Relaxed structures: Fm-3m RbF(100) on F-43m ScNiSb(100)

5 cells of RbF(100) on 4 of ScNiSb(100), with [031] along [01-1]; the film is strained by −2.9% and −2.9% in the plane and +1.5% along its normal. The learned potential PET-MAD placed the film on the substrate, for up to three pairs of terminations. DFT then relaxed up to 6 Å on each side of the interface, with the rest of the substrate held and the rest of the film rigid, and the same atoms of each slab alone.

The interface (35 F, 32 Ni, 35 Rb, 32 Sb and 32 Sc atoms), relaxed in r2SCAN+rVV10:
166
Lattice="0 8.5783 0 -8.5783 0 0 0 0 57.6" pbc="T T F"
Ni -4.287 2.142 7.218
Ni -8.576 6.431 7.218
Sb -0.002 0.063 8.332
Sb -0.002 4.222 8.337
Sb -4.291 4.352 8.332
Sb -4.291 8.511 8.337
Sc -6.446 2.144 8.462
Sc -2.136 2.144 8.463
Sc -6.425 6.433 8.463
Sc -2.156 6.433 8.462
Ni -6.432 4.287 9.948
Ni -2.144 4.288 9.948
Ni -6.433 8.577 9.948
Ni -2.143 8.576 9.948
Sc -4.289 0.002 11.417
Sb -6.439 2.143 11.449
Sb -2.142 2.142 11.449
Sc -4.288 4.286 11.417
Sc 0 4.291 11.417
Sb -6.431 6.431 11.449
Sb -2.15 6.433 11.449
Sc -8.577 8.575 11.417
Ni -4.289 2.145 12.934
Ni 0 2.145 12.934
Ni -4.289 6.434 12.934
Ni 0 6.434 12.934
Sb -4.289 0 14.451
Sb 0 0 14.451
Sc -6.434 2.145 14.451
Sc -2.145 2.145 14.451
Sb -4.289 4.289 14.451
Sb 0 4.289 14.451
Sc -6.434 6.434 14.451
Sc -2.145 6.434 14.451
Ni -6.434 0 15.967
Ni -2.145 0 15.967
Ni -6.434 4.289 15.967
Ni -2.145 4.289 15.967
Sc -4.289 0 17.484
Sc 0 0 17.484
Sb -6.434 2.145 17.484
Sb -2.145 2.145 17.484
Sc -4.289 4.289 17.484
Sc 0 4.289 17.484
Sb -6.434 6.434 17.484
Sb -2.145 6.434 17.484
Ni -4.289 2.145 19
Ni 0 2.145 19
Ni -4.289 6.434 19
Ni 0 6.434 19
Sb -4.289 0 20.517
Sb 0 0 20.517
Sc -6.434 2.145 20.517
Sc -2.145 2.145 20.517
Sb -4.289 4.289 20.517
Sb 0 4.289 20.517
Sc -6.434 6.434 20.517
Sc -2.145 6.434 20.517
Ni -6.434 0 22.033
Ni -2.145 0 22.033
Ni -6.434 4.289 22.033
Ni -2.145 4.289 22.033
Sc -4.289 0 23.549
Sc 0 0 23.549
Sb -6.434 2.145 23.549
Sb -2.145 2.145 23.549
Sc -4.289 4.289 23.549
Sc 0 4.289 23.549
Sb -6.434 6.434 23.549
Sb -2.145 6.434 23.549
Ni -4.289 2.145 25.066
Ni 0 2.145 25.066
Ni -4.289 6.434 25.066
Ni 0 6.434 25.066
Sb -4.293 0.005 26.533
Sb -0.007 8.575 26.54
Sc -6.447 2.158 26.587
Sc -2.138 2.156 26.603
Sb -4.291 4.285 26.575
Sb -0.006 4.292 26.631
Sc -6.433 6.422 26.577
Sc -2.154 6.421 26.599
Ni -6.426 0.001 28.014
Ni -2.17 8.57 28.038
Ni -6.431 4.295 28.102
Ni -2.158 4.305 28.122
Sc -4.303 8.538 29.488
Sc -0.024 8.539 29.48
Sb -6.336 2.113 29.647
Sc -4.288 4.326 29.56
Sb -6.472 6.471 29.615
Sb -2.238 2.118 29.685
Sb -2.162 6.467 29.7
Sc -8.576 4.415 29.802
Ni -8.561 2.049 30.636
Ni -4.37 6.408 31.012
F -8.446 4.34 31.859
F -4.691 6.298 32.987
Rb -5.772 3.654 33.098
Rb -7.39 7.277 33.104
Rb -3.908 0.443 33.25
Rb -2.101 5.436 33.252
Rb -0.634 1.998 33.511
F -3.193 3.012 33.633
F -1.365 8.016 33.627
F -6.568 1.158 33.656
Rb -4.809 6.287 36.01
F -5.808 3.765 36.104
F -7.396 7.082 36.08
F -3.991 0.261 36.197
F -2.259 5.431 36.199
Rb -6.572 1.119 36.275
F -0.594 2.062 36.281
Rb -3.233 2.871 36.275
Rb -8.313 4.592 36.334
Rb -1.4 8.022 36.275
Rb -4.011 0.287 39.055
F -6.584 1.145 39.055
Rb -0.58 2.003 39.055
F -3.153 2.861 39.055
Rb -5.727 3.718 39.055
F -8.3 4.576 39.055
Rb -2.295 5.434 39.055
F -4.869 6.292 39.055
Rb -7.442 7.15 39.055
F -1.437 8.007 39.055
F -4.011 0.287 41.89
Rb -6.584 1.145 41.89
F -0.58 2.003 41.89
Rb -3.153 2.861 41.89
F -5.727 3.718 41.89
Rb -8.3 4.576 41.89
F -2.295 5.434 41.89
Rb -4.869 6.292 41.89
F -7.442 7.15 41.89
Rb -1.437 8.007 41.89
Rb -4.011 0.287 44.725
F -6.584 1.145 44.725
Rb -0.58 2.003 44.725
F -3.153 2.861 44.725
Rb -5.727 3.718 44.725
F -8.3 4.576 44.725
Rb -2.295 5.434 44.725
F -4.869 6.292 44.725
Rb -7.442 7.15 44.725
F -1.437 8.007 44.725
F -4.008 0.295 47.589
Rb -6.577 1.153 47.554
F -0.576 2.01 47.589
Rb -3.146 2.869 47.554
F -5.723 3.726 47.589
Rb -8.293 4.584 47.554
F -2.292 5.441 47.589
Rb -4.861 6.3 47.554
F -7.439 7.157 47.589
Rb -1.43 8.015 47.554
F -6.588 1.146 50.339
F -3.156 2.862 50.339
F -8.303 4.578 50.339
F -4.872 6.293 50.339
F -1.441 8.009 50.339
Rb -4.012 0.289 50.404
Rb -0.581 2.005 50.404
Rb -5.728 3.72 50.404
Rb -2.296 5.436 50.404
Rb -7.443 7.152 50.404

The strained slab of Fm-3m RbF(100) alone (35 F and 35 Rb atoms), relaxed in r2SCAN+rVV10:
70
Lattice="0 8.5783 0 -8.5783 0 0 0 0 30.24" pbc="T T F"
Rb -4.054 0.262 6.606
Rb -0.623 1.978 6.606
Rb -5.77 3.693 6.606
Rb -2.339 5.409 6.606
Rb -7.486 7.125 6.606
F -6.63 1.12 6.671
F -3.198 2.835 6.671
F -8.345 4.551 6.671
F -4.914 6.267 6.671
F -1.483 7.982 6.671
F -4.056 0.262 9.426
F -0.625 1.977 9.426
F -5.772 3.693 9.426
F -2.341 5.409 9.426
F -7.487 7.124 9.426
Rb -6.627 1.119 9.457
Rb -3.196 2.835 9.457
Rb -8.343 4.55 9.457
Rb -4.912 6.266 9.457
Rb -1.48 7.982 9.457
Rb -4.053 0.26 12.286
F -6.626 1.118 12.286
Rb -0.622 1.976 12.286
F -3.195 2.834 12.286
Rb -5.769 3.691 12.286
F -8.342 4.549 12.286
Rb -2.337 5.407 12.286
F -4.911 6.265 12.286
Rb -7.484 7.123 12.286
F -1.479 7.981 12.286
F -4.053 0.26 15.12
Rb -6.626 1.118 15.12
F -0.622 1.976 15.12
Rb -3.195 2.834 15.12
F -5.769 3.691 15.12
Rb -8.342 4.549 15.12
F -2.337 5.407 15.12
Rb -4.911 6.265 15.12
F -7.484 7.123 15.12
Rb -1.479 7.981 15.12
Rb -4.053 0.26 17.955
F -6.626 1.118 17.955
Rb -0.622 1.976 17.955
F -3.195 2.834 17.955
Rb -5.769 3.691 17.955
F -8.342 4.549 17.955
Rb -2.337 5.407 17.955
F -4.911 6.265 17.955
Rb -7.484 7.123 17.955
F -1.479 7.981 17.955
F -4.05 0.268 20.819
Rb -6.619 1.126 20.785
F -0.618 1.983 20.819
Rb -3.188 2.842 20.785
F -5.765 3.699 20.819
Rb -8.335 4.557 20.785
F -2.334 5.415 20.819
Rb -4.903 6.273 20.785
F -7.481 7.13 20.819
Rb -1.472 7.989 20.785
Rb -4.054 0.262 23.634
F -6.63 1.119 23.569
Rb -0.623 1.978 23.634
F -3.198 2.835 23.569
Rb -5.77 3.693 23.634
F -8.345 4.551 23.569
Rb -2.338 5.409 23.634
F -4.914 6.266 23.569
Rb -7.485 7.125 23.634
F -1.483 7.982 23.569
